Relaxed structures: P63/mmc Ti(0001) on Fm-3m Li3Sb(111)

14 cells of Ti(0001) on 6 of Li3Sb(111), with [5-4-10] along [11-2]; the film is strained by +3.1% and +3.1% in the plane and −2.0% along its normal. The learned potential PET-MAD placed the film on the substrate, for up to three pairs of terminations. DFT then relaxed up to 6 Å on each side of the interface, with the rest of the substrate held and the rest of the film rigid, and the same atoms of each slab alone.

The interface (Li108Sb36Ti70), relaxed in r2SCAN+rVV10:
214
Lattice="-6.9215 -3.9962 0 6.9215 -11.9885 0 0 0 46.08" pbc="T T F"
Li 4.6 -8.006 6.906
Li 2.293 -4.01 6.906
Li -0.014 -0.013 6.906
Li 0.144 -10.578 7.33
Li -2.163 -6.582 7.33
Li -4.47 -2.586 7.33
Li 4.44 -10.763 7.438
Li 2.133 -6.767 7.438
Li -0.175 -2.771 7.438
Sb -0.074 -13.366 8.058
Sb -2.381 -9.37 8.058
Sb -4.688 -5.374 8.058
Sb 2.358 -9.3 8.317
Sb 0.051 -5.304 8.317
Sb -2.256 -1.308 8.317
Li 2.268 -12.019 8.942
Li -0.039 -8.023 8.942
Li -2.347 -4.027 8.942
Li -2.297 -11.984 9.344
Li -4.604 -7.988 9.344
Li -6.911 -3.992 9.344
Li 4.52 -10.715 10.145
Li 2.213 -6.719 10.145
Li -0.094 -2.723 10.145
Li 0.108 -10.611 10.196
Li -2.199 -6.615 10.196
Li -4.506 -2.619 10.196
Li -0.012 -13.334 11.006
Li -2.319 -9.338 11.006
Li -4.626 -5.342 11.006
Li 2.33 -9.314 11.106
Li 0.023 -5.318 11.106
Li -2.284 -1.322 11.106
Sb 2.307 -11.989 12.012
Sb 0 -7.992 12.012
Sb 4.614 -7.992 12.012
Sb -2.307 -3.996 12.012
Sb 2.307 -3.996 12.012
Sb 0 0 12.012
Li 0 -10.656 12.954
Li 4.614 -10.656 12.954
Li -2.307 -6.66 12.954
Li 2.307 -6.66 12.954
Li -4.614 -2.664 12.954
Li 0 -2.664 12.954
Li 0 -13.32 13.896
Li -2.307 -9.324 13.896
Li 2.307 -9.324 13.896
Li -4.614 -5.328 13.896
Li 0 -5.328 13.896
Li -2.307 -1.332 13.896
Li 2.307 -11.989 14.838
Li 0 -7.992 14.838
Li 4.614 -7.992 14.838
Li -2.307 -3.996 14.838
Li 2.307 -3.996 14.838
Li 0 0 14.838
Sb 0 -10.656 15.78
Sb 4.614 -10.656 15.78
Sb -2.307 -6.66 15.78
Sb 2.307 -6.66 15.78
Sb -4.614 -2.664 15.78
Sb 0 -2.664 15.78
Li 0 -13.32 16.722
Li -2.307 -9.324 16.722
Li 2.307 -9.324 16.722
Li -4.614 -5.328 16.722
Li 0 -5.328 16.722
Li -2.307 -1.332 16.722
Li 2.307 -11.989 17.664
Li 0 -7.992 17.664
Li 4.614 -7.992 17.664
Li -2.307 -3.996 17.664
Li 2.307 -3.996 17.664
Li 0 0 17.664
Li 0 -10.656 18.606
Li 4.614 -10.656 18.606
Li -2.307 -6.66 18.606
Li 2.307 -6.66 18.606
Li -4.614 -2.664 18.606
Li 0 -2.664 18.606
Sb 0 -13.32 19.548
Sb -2.307 -9.324 19.548
Sb 2.307 -9.324 19.548
Sb -4.614 -5.328 19.548
Sb 0 -5.328 19.548
Sb -2.307 -1.332 19.548
Li 2.307 -11.989 20.49
Li 0 -7.992 20.49
Li 4.614 -7.992 20.49
Li -2.307 -3.996 20.49
Li 2.307 -3.996 20.49
Li 0 0 20.49
Li 0 -10.656 21.432
Li 4.614 -10.656 21.432
Li -2.307 -6.66 21.432
Li 2.307 -6.66 21.432
Li -4.614 -2.664 21.432
Li 0 -2.664 21.432
Li 0 -13.32 22.373
Li -2.307 -9.324 22.373
Li 2.307 -9.324 22.373
Li -4.614 -5.328 22.373
Li 0 -5.328 22.373
Li -2.307 -1.332 22.373
Sb 2.294 -11.936 23.208
Sb -2.259 -4.041 23.23
Sb -0.061 -8.028 23.3
Sb -0.006 -0.03 23.322
Sb 4.609 -7.995 23.368
Sb 2.291 -4.027 23.382
Li 2.234 -6.734 24.118
Li 4.565 -10.653 24.185
Li -0.005 -2.76 24.196
Li -4.405 -2.553 24.189
Li -0.002 -10.761 24.372
Li -2.424 -6.638 24.391
Li -2.626 -9.493 25.04
Li 0.175 -5.45 25.095
Li 2.484 -9.144 25.159
Li 0.009 -14.087 25.369
Li -5.296 -4.927 25.437
Li -1.654 -0.999 25.546
Li 2.413 -12.041 25.825
Li -0.138 -8.128 25.944
Li -2.368 -4.043 25.87
Li -2.199 -11.973 26.453
Li -4.617 -7.887 26.469
Sb 2.248 -6.726 26.913
Sb 2.358 -14.598 26.966
Sb 4.595 -10.657 27.317
Sb -2.24 -6.613 27.555
Sb 0.056 -2.618 27.631
Sb -0.081 -10.598 27.768
Li -2.565 -9.318 27.867
Li 2.404 -9.246 27.914
Li 0.152 -5.369 27.866
Li -6.829 -3.949 27.88
Li -0.058 -13.331 27.977
Li 4.488 -13.231 28.025
Li -4.474 -5.234 28.013
Li 2.196 -11.992 28.186
Li 0.128 -7.95 28.233
Li -2.243 -3.853 28.229
Ti 2.252 -14.555 29.934
Ti 2.173 -6.555 30
Ti 4.26 -8.766 30.227
Ti -3.729 -7.66 30.202
Ti 6.275 -10.973 30.432
Ti -1.656 -9.944 30.383
Ti -5.812 -5.247 30.445
Ti 0.339 -4.25 30.366
Ti 0.458 -12.198 30.458
Ti 3.338 -11.7 30.534
Ti 1.236 -9.324 30.455
Ti -0.793 -6.973 30.463
Ti -1.777 -2.104 30.491
Ti -2.874 -4.825 30.568
Ti -3.437 -9.345 32.431
Ti -1.369 -11.686 32.492
Ti 4.567 -10.379 32.533
Ti 2.663 -8.136 32.479
Ti 0.687 -5.966 32.527
Ti 1.626 -3.037 32.493
Ti 0.684 -13.937 32.554
Ti 3.487 -13.479 32.566
Ti 1.592 -10.998 32.603
Ti -0.409 -8.806 32.57
Ti -2.473 -6.61 32.556
Ti -4.467 -4.129 32.579
Ti -1.266 -3.757 32.577
Ti -0.55 -0.803 32.568
Ti 2.237 -14.497 34.807
Ti 0.259 -12.214 34.807
Ti 3.226 -11.643 34.807
Ti 6.192 -11.072 34.807
Ti -1.718 -9.93 34.807
Ti 1.248 -9.359 34.807
Ti 4.215 -8.788 34.807
Ti -3.696 -7.647 34.807
Ti -0.729 -7.076 34.807
Ti 2.237 -6.505 34.807
Ti -5.673 -5.363 34.807
Ti -2.707 -4.792 34.807
Ti 0.259 -4.221 34.807
Ti -1.718 -1.938 34.807
Ti 0.591 -13.928 37.119
Ti 3.557 -13.357 37.119
Ti -1.387 -11.644 37.119
Ti 1.58 -11.073 37.119
Ti 4.546 -10.502 37.119
Ti -3.364 -9.361 37.119
Ti -0.398 -8.79 37.119
Ti 2.568 -8.219 37.119
Ti -2.375 -6.506 37.119
Ti 0.591 -5.935 37.119
Ti -4.353 -4.223 37.119
Ti -1.387 -3.652 37.119
Ti 1.58 -3.081 37.119
Ti -0.398 -0.797 37.119
Ti 2.231 -14.499 39.245
Ti 0.253 -12.216 39.245
Ti 3.22 -11.645 39.245
Ti 6.186 -11.074 39.245
Ti -1.724 -9.932 39.245
Ti 1.242 -9.361 39.245
Ti 4.208 -8.79 39.245
Ti -3.702 -7.648 39.245
Ti -0.736 -7.078 39.245
Ti 2.231 -6.507 39.245
Ti -5.68 -5.365 39.245
Ti -2.713 -4.794 39.245
Ti 0.253 -4.223 39.245
Ti -1.724 -1.94 39.245

The strained slab of P63/mmc Ti(0001) alone (Ti70), relaxed in r2SCAN+rVV10:
70
Lattice="-6.9215 -3.9962 0 6.9215 -11.9885 0 0 0 22.4" pbc="T T F"
Ti 2.241 -14.527 6.793
Ti 0.26 -12.243 6.79
Ti 3.23 -11.672 6.791
Ti 6.194 -11.102 6.786
Ti -1.712 -9.959 6.789
Ti 1.25 -9.389 6.787
Ti 4.22 -8.817 6.794
Ti -3.694 -7.675 6.79
Ti -0.724 -7.104 6.794
Ti 2.238 -6.535 6.79
Ti -5.668 -5.393 6.792
Ti -2.706 -4.821 6.787
Ti 0.263 -4.25 6.789
Ti -1.718 -1.967 6.79
Ti 0.582 -13.977 8.899
Ti 3.549 -13.404 8.902
Ti -1.394 -11.689 8.902
Ti 1.574 -11.122 8.898
Ti 4.54 -10.552 8.901
Ti -3.369 -9.409 8.899
Ti -0.405 -8.839 8.901
Ti 2.558 -8.268 8.9
Ti -2.384 -6.553 8.899
Ti 0.585 -5.981 8.902
Ti -4.359 -4.271 8.902
Ti -1.394 -3.701 8.899
Ti 1.571 -3.13 8.902
Ti -0.404 -0.844 8.898
Ti 2.238 -14.543 11.204
Ti 0.26 -12.26 11.204
Ti 3.227 -11.689 11.204
Ti 6.193 -11.118 11.204
Ti -1.717 -9.976 11.204
Ti 1.249 -9.406 11.204
Ti 4.216 -8.835 11.204
Ti -3.695 -7.693 11.204
Ti -0.728 -7.122 11.204
Ti 2.238 -6.551 11.204
Ti -5.672 -5.409 11.204
Ti -2.706 -4.838 11.204
Ti 0.26 -4.268 11.204
Ti -1.717 -1.984 11.204
Ti 0.592 -13.974 13.516
Ti 3.558 -13.403 13.516
Ti -1.386 -11.691 13.516
Ti 1.581 -11.12 13.516
Ti 4.547 -10.549 13.516
Ti -3.363 -9.407 13.516
Ti -0.397 -8.836 13.516
Ti 2.57 -8.265 13.516
Ti -2.374 -6.553 13.516
Ti 0.592 -5.982 13.516
Ti -4.352 -4.269 13.516
Ti -1.386 -3.698 13.516
Ti 1.581 -3.127 13.516
Ti -0.397 -0.844 13.516
Ti 2.232 -14.545 15.642
Ti 0.254 -12.262 15.642
Ti 3.22 -11.691 15.642
Ti 6.187 -11.12 15.642
Ti -1.724 -9.978 15.642
Ti 1.243 -9.407 15.642
Ti 4.209 -8.836 15.642
Ti -3.701 -7.695 15.642
Ti -0.735 -7.124 15.642
Ti 2.232 -6.553 15.642
Ti -5.679 -5.411 15.642
Ti -2.712 -4.84 15.642
Ti 0.254 -4.269 15.642
Ti -1.724 -1.986 15.642
